Relaxed structures: Pnma NdRhO3(100) on I-42d ZnGeAs2(110)

2 cells of NdRhO3(100) on 2 of ZnGeAs2(110), with [010] along [1-10]; the film is strained by +4.5% and +2.9% in the plane and −5.8% along its normal. The learned potential PET-MAD placed the film on the substrate, for up to three pairs of terminations. DFT then relaxed up to 6 Å on each side of the interface, with the rest of the substrate held and the rest of the film rigid, and the same atoms of each slab alone.

The interface (48 As, 24 Ge, 32 Nd, 96 O, 32 Rh and 24 Zn atoms), relaxed in r2SCAN+rVV10:
256
Lattice="4.6568 6.5018 0 -9.0777 6.5018 0 0 0 60.48" pbc="T T F"
As -5.522 3.976 7.674
As 1.345 3.976 7.674
As -3.226 7.156 7.908
As 3.641 7.156 7.908
Zn -0.749 3.065 8.447
Zn -2.96 9.567 8.447
Ge -5.356 6.154 8.47
Ge 1.511 6.154 8.47
Zn -4.604 3.311 9.896
Zn 2.263 3.311 9.896
As -2.263 4.05 10.045
Ge -9.039 6.493 10.004
Ge -2.172 6.493 10.004
As -6.753 7.349 10.02
As 0.114 7.349 10.02
As -4.473 10.552 10.045
Ge -1.115 3.236 12.032
As 1.192 4.051 12.008
Zn -5.63 6.501 12.042
Zn 1.238 6.501 12.042
As -3.323 7.297 12.028
As 3.544 7.297 12.028
Ge -3.326 9.738 12.032
As -1.019 10.553 12.008
Zn 0 0 14.026
Ge -4.539 3.251 14.026
Ge 2.328 3.251 14.026
As -2.241 4.062 14.024
Zn -2.21 6.502 14.026
As -6.777 7.317 14.029
As 0.09 7.317 14.029
As -4.452 10.563 14.024
Zn -1.105 3.251 16.026
As -5.672 4.066 16.023
As 1.195 4.066 16.023
Ge -5.644 6.502 16.026
Ge 1.223 6.502 16.026
As -3.347 7.312 16.028
As 3.521 7.312 16.028
Zn -3.316 9.753 16.026
Ge 0 0 18.025
Zn -4.539 3.251 18.025
Zn 2.328 3.251 18.025
As -2.239 4.066 18.028
Ge -2.21 6.502 18.025
As -6.78 7.312 18.023
As 0.087 7.312 18.023
As -4.449 10.568 18.028
As -1.133 0.815 20.022
Ge -1.105 3.251 20.024
As 1.192 4.062 20.027
Zn -5.644 6.502 20.024
Zn 1.223 6.502 20.024
As -3.344 7.317 20.022
Ge -3.316 9.753 20.024
As -1.018 10.563 20.027
Zn 0 0 22.024
Ge -4.539 3.251 22.024
Ge 2.328 3.251 22.024
As -2.241 4.062 22.021
Zn -2.21 6.502 22.024
As -6.777 7.317 22.026
As 0.09 7.317 22.026
As -4.452 10.563 22.021
Zn -1.105 3.251 24.023
As -5.672 4.066 24.021
As 1.195 4.066 24.021
Ge -5.644 6.502 24.023
Ge 1.223 6.502 24.023
As -3.347 7.312 24.026
As 3.521 7.312 24.026
Zn -3.316 9.753 24.023
Zn -4.51 3.267 25.999
Ge -2.214 6.47 26.014
As -6.776 7.306 26.038
As 0.064 7.333 26.008
Zn -6.722 9.739 25.996
Ge -4.418 12.987 26.016
As -2.205 4.035 26.065
As -4.426 10.546 26.059
As 1.168 4.049 27.96
Zn 1.113 6.45 28.005
As -3.365 7.249 28.024
As 3.463 7.25 27.992
Ge -3.258 9.673 28.041
As -1.003 10.547 27.99
Ge -1.098 3.181 28.096
Zn -5.728 6.461 28.086
Ge -4.428 3.207 29.911
Zn -8.909 6.671 29.893
Zn -1.865 6.804 29.872
Ge -6.556 9.894 29.863
As -2.188 4.174 30.081
As -4.289 10.62 30.059
As 0.499 7.271 30.229
As -6.559 7.392 30.199
O 2.172 4.628 31.242
O -4.911 4.246 31.337
O -2.27 8.128 31.396
O -0.375 1.244 31.464
Nd 0.149 3.563 32.295
Nd -4.278 6.953 32.285
Rh -7.789 7.006 32.426
Rh -0.818 7.07 32.386
Rh -5.386 10.252 32.38
Rh -3.245 3.692 32.454
O -2.444 5.635 32.592
O -6.989 8.891 32.677
Nd 2.543 6.772 32.754
Nd -2.051 10.087 32.796
O -3.875 11.6 32.758
O 0.718 8.317 32.857
O 0.293 5.611 33.465
O -6.126 6.346 33.531
O -4.263 8.916 33.51
O -1.646 3.177 33.627
O -4.459 3.992 34.099
O 2.95 4.61 34.138
O 0.165 0.758 34.164
O -1.585 7.819 34.2
Nd -1.964 5.313 34.902
Nd -6.536 8.517 34.937
O 2.119 7.224 35.093
O -2.437 10.499 35.144
Rh -0.968 2.059 35.223
Rh -5.498 5.313 35.207
Rh 1.376 5.295 35.204
Rh -3.161 8.563 35.23
O 0.646 3.356 35.289
O -3.889 6.615 35.274
Nd 0.236 8.589 35.47
Nd -4.329 11.844 35.483
O -2.065 3.404 36.322
O -0.227 5.934 36.318
O -6.592 6.635 36.33
O -4.783 9.189 36.317
O -0.301 1.043 36.86
O -4.84 4.294 36.86
O 2.512 5.03 36.872
O -2.027 8.281 36.872
Nd 0.134 3.724 37.644
Nd -4.405 6.975 37.644
O 0.658 8.267 37.869
O -3.881 11.518 37.869
Rh -3.244 3.693 37.96
Rh -7.783 6.944 37.96
Rh -0.915 6.945 37.96
Rh -5.454 10.196 37.96
O -2.485 5.624 38.053
O -7.024 8.875 38.053
Nd 2.572 6.913 38.272
Nd -1.967 10.164 38.272
O 0.204 5.608 39.047
O -4.335 8.859 39.047
O -1.644 3.086 39.061
O -6.183 6.337 39.061
O 0.137 0.731 39.614
O -4.402 3.982 39.614
O 2.955 4.711 39.605
O -1.584 7.962 39.605
Nd -2.024 5.288 40.39
Nd -6.563 8.539 40.39
O 2.115 7.248 40.607
O -2.424 10.499 40.607
Rh -0.973 2.068 40.703
Rh -5.512 5.319 40.703
Rh 1.357 5.316 40.704
Rh -3.182 8.567 40.704
O 0.599 3.389 40.796
O -3.94 6.64 40.796
Nd 0.199 8.598 41.017
Nd -4.339 11.849 41.017
O -2.09 3.406 41.792
O -0.246 5.925 41.802
O -6.628 6.657 41.792
O -4.785 9.176 41.802
O -0.301 1.043 42.348
O -4.84 4.294 42.348
O 2.512 5.03 42.36
O -2.027 8.281 42.36
Nd 0.134 3.724 43.132
Nd -4.405 6.975 43.132
Rh -3.244 3.693 43.448
Rh -7.783 6.944 43.448
Rh -0.915 6.945 43.448
O 0.658 8.267 43.357
Rh -5.454 10.196 43.448
O -3.881 11.518 43.357
O -2.485 5.624 43.541
O -7.024 8.875 43.541
Nd 2.572 6.913 43.76
Nd -1.967 10.164 43.76
O -1.644 3.086 44.549
O 0.204 5.608 44.535
O -6.183 6.337 44.549
O -4.335 8.859 44.535
O 0.137 0.731 45.102
O -4.402 3.982 45.102
O 2.955 4.711 45.093
O -1.584 7.962 45.093
Nd -2.024 5.288 45.878
Nd -6.563 8.539 45.878
O 2.115 7.248 46.095
O -2.424 10.499 46.095
Rh -0.973 2.068 46.19
Rh -5.512 5.319 46.19
Rh 1.357 5.316 46.192
Rh -3.182 8.567 46.192
O 0.599 3.389 46.284
O -3.94 6.64 46.284
Nd 0.199 8.598 46.505
Nd -4.339 11.849 46.505
O -2.09 3.406 47.28
O -0.246 5.925 47.29
O -6.628 6.657 47.28
O -4.785 9.176 47.29
O -0.301 1.043 47.835
O -4.84 4.294 47.835
O 2.512 5.03 47.848
O -2.027 8.281 47.848
Nd 0.174 3.714 48.646
Nd -4.365 6.965 48.646
Rh -3.243 3.709 49.002
Rh -7.782 6.96 49.002
Rh -0.927 6.952 49.002
O 0.676 8.272 49.022
Rh -5.466 10.203 49.002
O -3.863 11.523 49.022
O -2.497 5.628 49.163
O -7.036 8.879 49.163
Nd 2.625 6.879 49.323
Nd -1.913 10.13 49.323
O -1.632 2.943 49.952
O 0.304 5.669 49.957
O -6.171 6.194 49.952
O -4.234 8.92 49.957
O 0.156 0.82 50.683
O -4.383 4.071 50.683
O 2.904 4.661 50.683
O -1.635 7.912 50.683
Nd -2.071 5.322 51.611
Nd -6.61 8.573 51.611
Rh -1.055 2.245 51.702
Rh 1.165 5.349 51.702
Rh -5.593 5.496 51.702
O 2.217 7.169 51.744
Rh -3.374 8.6 51.702
O -2.322 10.42 51.744
O 0.5 3.481 51.857
O -4.038 6.732 51.857
Nd 0.348 8.507 51.97
Nd -4.191 11.758 51.97
O -2.39 3.285 52.704
O -0.247 6.281 52.706
O -6.929 6.535 52.704
O -4.786 9.532 52.706

The strained slab of Pnma NdRhO3(100) alone (32 Nd, 96 O and 32 Rh atoms), relaxed in r2SCAN+rVV10:
160
Lattice="4.6568 6.5018 0 -9.0777 6.5018 0 0 0 34.56" pbc="T T F"
O -0.427 1.431 6.744
O -4.966 4.682 6.744
O 2.104 4.966 6.745
O -2.435 8.217 6.745
Nd 0.228 3.635 7.491
Nd -4.311 6.886 7.491
O 0.526 8.34 7.536
O -4.013 11.591 7.536
Rh -3.517 3.729 7.701
Rh -8.056 6.98 7.701
Rh -1.068 7.151 7.704
Rh -5.607 10.402 7.704
O -2.497 5.586 7.768
Nd 2.435 6.974 7.827
O -7.035 8.837 7.768
Nd -2.104 10.225 7.827
O -1.733 3.085 8.761
O 0.116 5.668 8.76
O -6.272 6.336 8.761
O -4.423 8.919 8.76
O 0.241 0.757 9.464
O -4.298 4.008 9.464
O 2.951 4.544 9.47
O -1.587 7.795 9.47
Nd -1.995 5.225 10.077
Nd -6.534 8.476 10.077
O 2.045 7.253 10.218
O -2.494 10.504 10.218
Rh -1.005 2.049 10.38
O 0.616 3.357 10.44
Rh -5.544 5.3 10.38
Rh 1.328 5.317 10.382
O -3.923 6.608 10.44
Rh -3.211 8.568 10.382
Nd 0.189 8.578 10.768
Nd -4.35 11.829 10.768
O -2.069 3.362 11.543
O -0.26 5.903 11.54
O -6.608 6.613 11.543
O -4.799 9.154 11.54
O -0.334 1.038 12.068
O -4.873 4.289 12.068
O 2.479 5.025 12.081
O -2.06 8.276 12.081
Nd 0.101 3.719 12.852
Nd -4.438 6.97 12.852
O 0.625 8.262 13.077
O -3.914 11.513 13.077
Rh -3.277 3.688 13.168
Rh -7.816 6.939 13.168
Rh -0.949 6.94 13.168
Rh -5.487 10.191 13.168
O -2.518 5.619 13.261
O -7.057 8.87 13.261
Nd 2.539 6.908 13.48
Nd -2 10.159 13.48
O -1.677 3.081 14.269
O 0.171 5.603 14.255
O -6.216 6.332 14.269
O -4.368 8.854 14.255
O 0.104 0.726 14.822
O -4.435 3.977 14.822
O 2.922 4.706 14.813
O -1.617 7.957 14.813
Nd -2.057 5.283 15.598
Nd -6.596 8.534 15.598
O 2.082 7.244 15.815
O -2.457 10.494 15.815
Rh -1.006 2.063 15.911
Rh -5.545 5.314 15.911
Rh 1.324 5.311 15.912
Rh -3.215 8.562 15.912
O 0.566 3.384 16.004
O -3.973 6.635 16.004
Nd 0.166 8.593 16.225
Nd -4.373 11.844 16.225
O -2.123 3.401 17
O -0.279 5.92 17.01
O -6.662 6.652 17
O -4.818 9.171 17.01
O -0.334 1.038 17.556
O -4.873 4.289 17.556
O 2.479 5.025 17.569
O -2.06 8.276 17.569
Nd 0.101 3.719 18.34
Nd -4.438 6.97 18.34
O 0.625 8.262 18.565
O -3.914 11.513 18.565
Rh -3.277 3.688 18.656
O -2.518 5.619 18.749
Rh -7.816 6.939 18.656
Rh -0.949 6.94 18.656
O -7.057 8.87 18.749
Rh -5.487 10.191 18.656
Nd 2.539 6.908 18.968
Nd -2 10.159 18.968
O 0.171 5.603 19.743
O -4.368 8.854 19.743
O -1.677 3.081 19.757
O -6.216 6.332 19.757
O 0.104 0.726 20.31
O -4.435 3.977 20.31
O 2.922 4.706 20.301
O -1.617 7.957 20.301
Nd -2.057 5.283 21.086
Nd -6.596 8.534 21.086
O 2.082 7.244 21.303
O -2.457 10.494 21.303
Rh -1.006 2.063 21.399
Rh -5.545 5.314 21.399
Rh 1.324 5.311 21.4
Rh -3.215 8.562 21.4
O 0.566 3.384 21.492
O -3.973 6.635 21.492
Nd 0.166 8.593 21.713
Nd -4.373 11.844 21.713
O -2.123 3.401 22.488
O -0.279 5.92 22.498
O -6.662 6.652 22.488
O -4.818 9.171 22.498
O -0.334 1.038 23.044
O -4.873 4.289 23.044
O 2.479 5.025 23.056
O -2.06 8.276 23.056
Nd 0.141 3.709 23.854
Nd -4.398 6.96 23.854
Rh -3.277 3.704 24.21
Rh -0.961 6.947 24.21
Rh -7.815 6.955 24.21
O 0.643 8.267 24.23
Rh -5.499 10.198 24.21
O -3.896 11.518 24.23
O -2.53 5.623 24.371
O -7.069 8.874 24.371
Nd 2.592 6.874 24.531
Nd -1.947 10.125 24.531
O -1.665 2.938 25.16
O 0.271 5.664 25.166
O -6.204 6.189 25.16
O -4.268 8.915 25.166
O 0.123 0.815 25.892
O -4.416 4.066 25.892
O 2.871 4.656 25.891
O -1.668 7.907 25.891
Nd -2.105 5.317 26.82
Nd -6.644 8.568 26.82
Rh -1.088 2.24 26.91
Rh 1.132 5.344 26.91
Rh -5.627 5.491 26.91
Rh -3.407 8.595 26.91
O 2.183 7.164 26.952
O -2.355 10.415 26.952
O 0.467 3.476 27.065
O -4.072 6.727 27.065
Nd 0.315 8.502 27.178
Nd -4.224 11.753 27.178
O -2.424 3.28 27.912
O -0.28 6.276 27.914
O -6.962 6.53 27.912
O -4.819 9.527 27.914

The interface (48 As, 24 Ge, 32 Nd, 96 O, 32 Rh and 24 Zn atoms), relaxed in r2SCAN+rVV10:
256
Lattice="4.6568 6.5018 0 -9.0777 6.5018 0 0 0 60.48" pbc="T T F"
As -5.522 3.976 7.627
As 1.345 3.976 7.627
As -3.226 7.156 7.861
As 3.641 7.156 7.861
Zn -0.749 3.065 8.4
Ge -5.356 6.154 8.423
Ge 1.511 6.154 8.423
Zn -2.96 9.567 8.4
Zn -4.604 3.311 9.849
Zn 2.263 3.311 9.849
As -2.263 4.05 9.998
Ge -9.039 6.493 9.957
Ge -2.172 6.493 9.957
As -6.753 7.349 9.974
As 0.114 7.349 9.974
As -4.473 10.552 9.998
Ge -1.115 3.236 11.985
As 1.192 4.051 11.961
Zn -5.63 6.501 11.995
Zn 1.238 6.501 11.995
As -3.323 7.297 11.982
As 3.544 7.297 11.982
Ge -3.326 9.738 11.985
As -1.019 10.553 11.961
Zn 0 0 13.98
Ge -4.539 3.251 13.98
Ge 2.328 3.251 13.98
As -2.241 4.062 13.977
Zn -2.21 6.502 13.98
As -6.777 7.317 13.982
As 0.09 7.317 13.982
As -4.452 10.563 13.977
Zn -1.105 3.251 15.979
As -5.672 4.066 15.976
As 1.195 4.066 15.976
Ge -5.644 6.502 15.979
Ge 1.223 6.502 15.979
As -3.347 7.312 15.982
As 3.521 7.312 15.982
Zn -3.316 9.753 15.979
Ge 0 0 17.978
Zn -4.539 3.251 17.978
Zn 2.328 3.251 17.978
As -2.239 4.066 17.981
Ge -2.21 6.502 17.978
As -6.78 7.312 17.976
As 0.087 7.312 17.976
As -4.449 10.568 17.981
As -1.133 0.815 19.975
Ge -1.105 3.251 19.978
As 1.192 4.062 19.98
Zn -5.644 6.502 19.978
Zn 1.223 6.502 19.978
As -3.344 7.317 19.975
Ge -3.316 9.753 19.978
As -1.018 10.563 19.98
Zn 0 0 21.977
Ge -4.539 3.251 21.977
Ge 2.328 3.251 21.977
As -2.241 4.062 21.975
Zn -2.21 6.502 21.977
As -6.777 7.317 21.98
As 0.09 7.317 21.98
As -4.452 10.563 21.975
Zn -1.105 3.251 23.976
As -5.672 4.066 23.974
As 1.195 4.066 23.974
Ge -5.644 6.502 23.976
Ge 1.223 6.502 23.976
As -3.347 7.312 23.979
As 3.521 7.312 23.979
Zn -3.316 9.753 23.976
Zn -4.452 3.273 25.902
Ge -4.421 12.974 25.942
As -2.159 4.053 26.028
Ge -2.224 6.488 26.006
As -6.808 7.326 25.982
As 0.078 7.346 25.961
Zn -6.742 9.761 25.976
As -4.442 10.542 25.968
As -5.644 4.106 27.828
Zn 1.213 6.521 27.936
Ge -3.224 9.702 27.909
Ge -0.979 3.213 28.019
As 1.272 4.105 28.012
As -3.453 7.286 27.995
As 3.561 7.275 27.954
Zn -5.813 6.532 28.07
Ge -4.418 3.307 29.753
Zn -8.646 6.88 29.804
As -0.163 7.332 29.843
As -4.385 10.763 29.775
Zn -2.433 6.396 30.031
Ge 2.408 3.45 30.09
As -2.123 3.976 30.052
As -6.307 7.503 30.326
O -0.183 1.667 31.147
O -4.914 4.411 31.082
O -3.953 9.732 31.246
O 0.547 6.419 31.282
O -2.69 6.281 32.011
Rh -3.275 4.213 32.341
Rh -0.914 7.526 32.327
Rh -5.602 10.706 32.296
Rh -7.802 7.537 32.389
Nd 2.6 7.498 32.384
Nd -2.119 10.877 32.568
O -4.082 12.163 32.563
Nd 0.221 4.358 32.734
O 0.727 8.79 32.671
O 2.039 2.848 32.841
Nd -4.363 7.757 32.762
O 2.336 5.462 33.447
O -2.15 8.765 33.445
O -4.743 4.655 33.731
O -0.227 1.401 33.777
O -1.844 3.929 33.861
O -6.387 7.062 33.937
O -0.254 6.437 34.129
O -4.692 9.783 34.151
Nd 0.175 9.019 34.945
O -3.813 7.083 35.046
Nd -4.406 12.302 34.957
O 0.647 3.854 35.112
Rh -0.935 2.567 35.221
Rh -5.417 5.8 35.228
Rh 1.319 5.788 35.231
Rh -3.174 9.048 35.246
O -2.434 11.025 35.217
O 2.099 7.743 35.269
Nd -6.549 8.985 35.447
Nd -1.976 5.688 35.53
O -4.393 4.434 36.347
O 2.953 5.138 36.323
O -1.559 8.389 36.327
O 0.103 1.215 36.358
O -1.599 3.547 36.888
O 0.189 6.102 36.875
O -6.137 6.798 36.888
O -4.35 9.353 36.875
Nd 2.587 7.377 37.66
Nd -1.951 10.628 37.66
O -2.475 6.085 37.885
O -7.014 9.335 37.885
Rh -3.221 4.169 37.976
Rh -7.76 7.42 37.976
Rh -0.893 7.42 37.976
Rh -5.432 10.671 37.976
O 0.691 8.76 38.069
O -3.848 12.011 38.069
Nd 0.165 4.21 38.288
Nd -4.374 7.461 38.288
O -0.308 1.548 39.062
O -4.847 4.799 39.062
O 2.556 5.489 39.076
O -1.983 8.739 39.076
O -2.043 3.864 39.62
O -0.247 6.417 39.63
O -6.582 7.115 39.62
O -4.786 9.668 39.63
Nd 0.224 9.088 40.405
Nd -4.315 12.339 40.405
O 0.63 3.885 40.623
O -3.909 7.136 40.623
Rh -0.955 2.546 40.72
Rh -5.494 5.797 40.72
Rh 1.376 5.796 40.718
Rh -3.163 9.047 40.718
O 2.121 7.71 40.812
O -2.418 10.961 40.812
Nd -2.014 5.757 41.032
Nd -6.553 9.008 41.032
O 0.137 1.224 41.818
O -4.402 4.475 41.818
O 3.002 5.17 41.807
O -1.537 8.42 41.807
O -1.599 3.547 42.376
O 0.189 6.102 42.363
O -6.137 6.798 42.376
O -4.35 9.353 42.363
Nd 2.587 7.377 43.148
Nd -1.951 10.628 43.148
O -2.475 6.085 43.373
O -7.014 9.335 43.373
Rh -3.221 4.169 43.463
Rh -7.76 7.42 43.463
Rh -0.893 7.42 43.464
Rh -5.432 10.671 43.464
O 0.691 8.76 43.556
O -3.848 12.011 43.556
Nd 0.165 4.21 43.776
Nd -4.374 7.461 43.776
O -0.308 1.548 44.55
O -4.847 4.799 44.55
O 2.556 5.489 44.564
O -1.983 8.739 44.564
O -2.043 3.864 45.108
O -0.247 6.417 45.118
O -6.582 7.115 45.108
O -4.786 9.668 45.118
Nd 0.224 9.088 45.893
Nd -4.315 12.339 45.893
O 0.63 3.885 46.111
O -3.909 7.136 46.111
Rh -0.955 2.546 46.208
Rh -5.494 5.797 46.208
Rh 1.376 5.796 46.206
Rh -3.163 9.047 46.206
O 2.121 7.71 46.3
O -2.418 10.961 46.3
Nd -2.014 5.757 46.52
Nd -6.553 9.008 46.52
O 0.137 1.224 47.306
O -4.402 4.475 47.306
O 3.002 5.17 47.295
O -1.537 8.42 47.295
O -1.599 3.547 47.864
O 0.189 6.102 47.851
O -6.137 6.798 47.864
O -4.35 9.353 47.851
Nd 2.676 7.405 48.725
Nd -1.863 10.656 48.725
Rh -3.232 4.1 48.993
O -2.49 6.061 48.968
Rh -7.771 7.351 48.993
Rh -0.881 7.404 49.027
O -7.029 9.312 48.968
Rh -5.42 10.655 49.027
O 0.74 8.672 49.231
O -3.799 11.923 49.231
Nd 0.213 4.252 49.257
Nd -4.326 7.503 49.257
O 2.412 5.437 50.002
O -2.127 8.688 50.002
O -0.192 1.284 50.383
O -1.86 3.882 50.387
O -4.731 4.535 50.383
O -6.399 7.133 50.387
O -0.236 6.456 50.743
O -4.775 9.707 50.743
Rh -1.361 2.513 51.675
O 0.393 3.842 51.718
Rh 1.442 5.644 51.723
Rh -5.9 5.764 51.675
O -4.146 7.093 51.718
Rh -3.097 8.894 51.723
Nd 0.149 8.925 51.738
Nd -4.39 12.176 51.738
Nd -2.256 5.723 51.946
Nd -6.795 8.974 51.946
O 2.202 7.473 52.076
O -2.337 10.724 52.076
O -2.68 3.574 52.791
O 2.832 4.709 52.759
O -7.219 6.825 52.791
O -1.706 7.96 52.759

The strained slab of Pnma NdRhO3(100) alone (32 Nd, 96 O and 32 Rh atoms), relaxed in r2SCAN+rVV10:
160
Lattice="4.6568 6.5018 0 -9.0777 6.5018 0 0 0 34.56" pbc="T T F"
O -0.263 2.206 6.696
O -4.802 5.457 6.697
O 0.623 6.293 6.691
O -3.916 9.544 6.691
O -2.233 6.082 7.284
O -6.773 9.334 7.284
Nd 2.541 7.558 7.535
Nd -1.998 10.811 7.537
Nd 0.299 4.262 7.729
Rh -0.728 7.341 7.693
Nd -4.238 7.513 7.729
Rh -5.268 10.592 7.693
Rh -3.309 4.554 7.76
Rh -7.848 7.806 7.76
O 0.716 8.899 7.825
O -3.823 12.15 7.825
O 2.529 5.461 8.697
O -2.01 8.712 8.697
O -0.229 1.285 9.05
O -1.761 3.911 9.079
O -4.767 4.535 9.051
O -6.3 7.162 9.077
O -0.236 6.598 9.442
O -4.775 9.849 9.442
O 0.758 3.809 10.149
O -3.781 7.06 10.15
Nd 0.184 8.997 10.178
Nd -4.356 12.249 10.177
Rh -0.868 2.559 10.394
Rh -5.407 5.81 10.394
Rh 1.382 5.775 10.365
Rh -3.157 9.026 10.365
O 2.136 7.747 10.486
O -2.403 10.998 10.484
Nd -1.968 5.653 10.713
Nd -6.508 8.902 10.713
O 2.937 5.175 11.543
O -1.601 8.425 11.542
O 0.148 1.2 11.556
O -4.393 4.451 11.557
O -1.58 3.526 12.075
O 0.207 6.082 12.062
O -6.119 6.777 12.075
O -4.331 9.332 12.062
Nd 2.606 7.356 12.847
Nd -1.933 10.607 12.847
O -2.457 6.064 13.072
O -6.996 9.315 13.072
Rh -3.202 4.149 13.163
Rh -7.741 7.399 13.163
Rh -0.875 7.399 13.163
Rh -5.414 10.65 13.163
O 0.709 8.739 13.256
O -3.83 11.99 13.256
Nd 0.184 4.189 13.475
Nd -4.355 7.44 13.475
O -0.29 1.527 14.249
O -4.829 4.778 14.249
O 2.574 5.468 14.263
O -1.965 8.719 14.263
O -2.024 3.843 14.807
O -0.228 6.396 14.817
O -6.563 7.094 14.807
O -4.767 9.647 14.817
Nd 0.242 9.068 15.592
Nd -4.296 12.319 15.592
O 0.649 3.864 15.81
O -3.89 7.115 15.81
Rh -0.937 2.525 15.907
Rh -5.476 5.776 15.907
Rh 1.395 5.775 15.905
Rh -3.144 9.026 15.905
O 2.139 7.689 15.999
O -2.399 10.94 15.999
Nd -1.996 5.736 16.219
Nd -6.535 8.987 16.219
O 0.156 1.203 17.005
O -4.383 4.454 17.005
O 3.02 5.149 16.994
O -1.518 8.4 16.994
O -1.58 3.526 17.563
O 0.207 6.082 17.55
O -6.119 6.777 17.563
O -4.331 9.332 17.55
Nd 2.606 7.356 18.335
Nd -1.933 10.607 18.335
O -2.457 6.064 18.56
O -6.996 9.315 18.56
Rh -3.202 4.149 18.65
Rh -7.741 7.399 18.65
Rh -0.875 7.399 18.651
O 0.709 8.739 18.744
Rh -5.414 10.65 18.651
O -3.83 11.99 18.744
Nd 0.184 4.189 18.963
Nd -4.355 7.44 18.963
O -0.29 1.527 19.737
O -4.829 4.778 19.737
O 2.574 5.468 19.751
O -1.965 8.719 19.751
O -2.024 3.843 20.295
O -0.228 6.396 20.305
O -6.563 7.094 20.295
O -4.767 9.647 20.305
Nd 0.242 9.068 21.08
Nd -4.296 12.319 21.08
O 0.649 3.864 21.298
O -3.89 7.115 21.298
Rh -0.937 2.525 21.395
Rh -5.476 5.776 21.395
Rh 1.395 5.775 21.393
Rh -3.144 9.026 21.393
O 2.139 7.689 21.487
O -2.399 10.94 21.487
Nd -1.996 5.736 21.707
Nd -6.535 8.987 21.707
O 0.156 1.203 22.493
O -4.383 4.454 22.493
O 3.02 5.149 22.482
O -1.518 8.4 22.482
O 0.207 6.082 23.038
O -4.331 9.332 23.038
O -1.58 3.526 23.051
O -6.119 6.777 23.051
Nd 2.694 7.384 23.913
Nd -1.845 10.635 23.913
Rh -3.214 4.079 24.181
O -2.472 6.041 24.155
Rh -7.753 7.33 24.181
Rh -0.863 7.383 24.214
O -7.011 9.292 24.155
Rh -5.401 10.634 24.214
Nd 0.231 4.231 24.444
Nd -4.308 7.482 24.444
O 0.758 8.652 24.418
O -3.781 11.902 24.418
O 2.43 5.416 25.189
O -2.109 8.667 25.189
O -0.173 1.263 25.57
O -1.841 3.861 25.574
O -4.712 4.514 25.57
O -6.38 7.112 25.574
O -0.218 6.436 25.93
O -4.756 9.686 25.93
Rh -1.343 2.493 26.862
O 0.411 3.822 26.905
Rh 1.46 5.623 26.91
Rh -5.882 5.743 26.862
O -4.128 7.072 26.905
Rh -3.078 8.874 26.91
Nd 0.168 8.904 26.925
Nd -4.371 12.155 26.925
Nd -2.237 5.702 27.133
Nd -6.776 8.953 27.133
O 2.22 7.452 27.263
O -2.319 10.703 27.263
O 2.851 4.689 27.946
O -1.688 7.94 27.946
O -2.662 3.553 27.978
O -7.201 6.804 27.978
